Relaxed surfaces of SiHfTe2F16Cs12 (R-3m)

Miller indices refer to the conventional cell with roughly a = 8.3 Å, c = 40.8 Å. A slab's termination, or an adsorbate's site, needn't be the most stable one. Unless it was free, the lattice is the bulk crystal's, which may come from another functional.

A (11-20) slab (36 Cs, 48 F, 3 Hf, 3 Si and 6 Te atoms), relaxed in r2SCAN+rVV10 with the first 40 atoms held:
96
Lattice="14.4134 0 0 4.8045 13.5714 0 0 0 28.8624" pbc="T T F"
Cs 8.389 3.321 12.319
Cs 10.829 10.25 12.319
Cs 3.603 0 12.351
Cs 10.81 0 12.351
Cs 1.183 3.321 12.383
Cs 6.006 6.786 12.351
Cs 13.212 6.786 12.351
Cs 18.035 10.25 12.383
F 10.422 5.632 13.023
F 8.796 7.94 13.023
F 13.719 0.979 13.229
F 5.498 12.592 13.229
Si 0 0 14.431
Cs 7.207 0 14.431
F 1.388 0.979 14.431
F 9.609 1.705 14.431
Te 4.804 3.299 14.431
Cs 12.048 3.321 14.431
F 14.413 5.097 14.431
F 7.983 5.632 14.431
Cs 2.402 6.786 14.431
Hf 9.609 6.786 14.431
F 11.235 7.94 14.431
F 4.804 8.475 14.431
Cs 7.17 10.25 14.431
Te 14.413 10.273 14.431
F 9.609 11.866 14.431
F 17.83 12.592 14.431
F 13.719 0.979 15.633
F 5.498 12.592 15.633
F 10.422 5.632 15.839
F 8.796 7.94 15.839
Cs 3.603 0 16.512
Cs 10.81 0 16.512
Cs 1.183 3.321 16.48
Cs 8.389 3.321 16.544
Cs 6.006 6.786 16.512
Cs 13.212 6.786 16.512
Cs 10.829 10.25 16.544
Cs 18.035 10.25 16.48
Cs 8.763 2.938 8.409
Cs 13.262 6.275 8.362
Cs 5.956 7.296 8.362
Cs 10.455 10.634 8.409
F 3.424 5.75 8.787
F 15.794 7.822 8.787
F 6.588 1.034 9.167
F 12.63 12.537 9.167
F 7.261 5.098 9.831
F 11.957 8.473 9.831
Cs 0 0 10.155
Hf 2.402 6.786 10.157
Te 11.824 3.532 10.327
F 15.251 5.552 10.281
F 3.967 8.019 10.281
Te 7.394 10.04 10.327
Si 7.207 0 10.358
F 8.647 0.893 10.385
Cs 4.691 3.225 10.351
Cs 9.609 6.786 10.351
Cs 14.526 10.346 10.351
F 10.57 12.678 10.385
F 2.362 1.667 10.493
F 16.856 11.905 10.493
F 6.568 1.017 11.565
F 3.252 5.666 11.587
F 15.966 7.906 11.587
F 12.649 12.554 11.565
F 3.21 5.656 17.126
F 16.007 7.916 17.126
F 6.515 0.981 17.558
F 12.703 12.59 17.558
Cs 4.739 3.479 18.361
F 15.217 5.629 18.358
F 4.001 7.942 18.358
Cs 14.479 10.092 18.361
Cs 0 0 18.466
F 2.485 1.558 18.591
Te 11.698 3.126 18.642
F 7.332 4.959 18.597
Hf 2.402 6.786 18.634
Cs 9.609 6.786 18.578
F 11.885 8.613 18.597
Te 7.52 10.446 18.642
F 16.732 12.013 18.591
Si 7.207 0 18.75
F 8.591 0.971 18.763
F 10.627 12.6 18.763
F 3.289 5.568 19.909
F 15.928 8.004 19.909
F 6.511 0.992 19.963
F 12.706 12.58 19.963
Cs 10.809 0.01 20.49
Cs 8.452 3.361 20.489
Cs 10.766 10.21 20.489
Cs 8.409 13.561 20.49

A (11-20) slab (36 Cs, 48 F, 3 Hf, 3 Si and 6 Te atoms), relaxed in r2SCAN+rVV10 with the first 40 atoms held:
96
Lattice="14.4134 0 0 4.8045 13.5714 0 0 0 28.9263" pbc="T T F"
Cs 3.603 0 12.383
Cs 10.81 0 12.383
Cs 1.183 3.321 12.351
Cs 8.389 3.321 12.415
Cs 6.006 6.786 12.383
Cs 13.212 6.786 12.383
Cs 10.829 10.25 12.415
Cs 18.035 10.25 12.351
F 3.215 5.632 13.055
F 16.003 7.94 13.055
F 6.513 0.979 13.261
F 12.705 12.592 13.261
Cs 0 0 14.463
Si 7.207 0 14.463
F 8.595 0.979 14.463
F 2.402 1.705 14.463
Cs 4.841 3.321 14.463
Te 12.011 3.299 14.463
F 7.207 5.097 14.463
F 15.19 5.632 14.463
Hf 2.402 6.786 14.463
Cs 9.609 6.786 14.463
F 4.028 7.94 14.463
F 12.011 8.475 14.463
Te 7.207 10.273 14.463
Cs 14.376 10.25 14.463
F 16.816 11.866 14.463
F 10.623 12.592 14.463
F 6.513 0.979 15.665
F 12.705 12.592 15.665
F 3.215 5.632 15.871
F 16.003 7.94 15.871
Cs 3.603 0 16.544
Cs 10.81 0 16.544
Cs 8.389 3.321 16.512
Cs 6.006 6.786 16.544
Cs 13.212 6.786 16.544
Cs 10.829 10.25 16.512
Cs 1.183 3.321 16.576
Cs 18.035 10.25 16.576
Cs 8.283 3.246 8.338
Cs 5.84 6.644 8.339
Cs 13.378 6.927 8.339
Cs 10.934 10.325 8.338
F 10.465 5.597 8.663
F 8.752 7.974 8.663
F 13.728 1.006 9.355
F 5.49 12.566 9.355
F 7.991 5.631 10.005
Hf 9.609 6.786 10.05
F 11.227 7.941 10.005
F 9.494 1.834 10.289
Te 5.067 3.498 10.293
F 14.321 5.276 10.264
F 4.897 8.295 10.264
Te 14.151 10.073 10.293
F 9.723 11.737 10.289
Cs 2.402 6.786 10.375
Si 0 0 10.498
Cs 7.207 0 10.464
Cs 12.158 3.184 10.463
Cs 7.06 10.388 10.463
F 1.394 0.953 10.589
F 17.824 12.618 10.589
F 10.402 5.654 11.483
F 8.816 7.918 11.483
F 13.726 0.994 11.754
F 5.492 12.577 11.754
F 10.362 5.615 17.293
F 8.856 7.956 17.293
F 13.657 0.937 17.369
F 5.56 12.635 17.369
Cs 7.207 0 18.429
F 14.468 5.128 18.382
F 4.75 8.444 18.382
F 1.322 1.062 18.549
Te 4.933 3.105 18.534
Cs 12.203 3.437 18.528
Cs 7.015 10.135 18.528
Te 14.285 10.466 18.534
F 17.896 12.51 18.549
Si 0 0 18.574
F 7.926 5.719 18.632
F 11.292 7.852 18.632
Hf 9.609 6.786 18.738
Cs 2.402 6.786 18.797
F 9.59 1.659 19.021
F 9.628 11.913 19.021
F 13.645 0.93 19.766
F 5.573 12.642 19.766
F 10.265 5.478 20.099
F 8.953 8.094 20.099
Cs 3.318 0.453 20.474
Cs 7.974 3.58 20.522
Cs 11.244 9.992 20.522
Cs 15.9 13.118 20.474
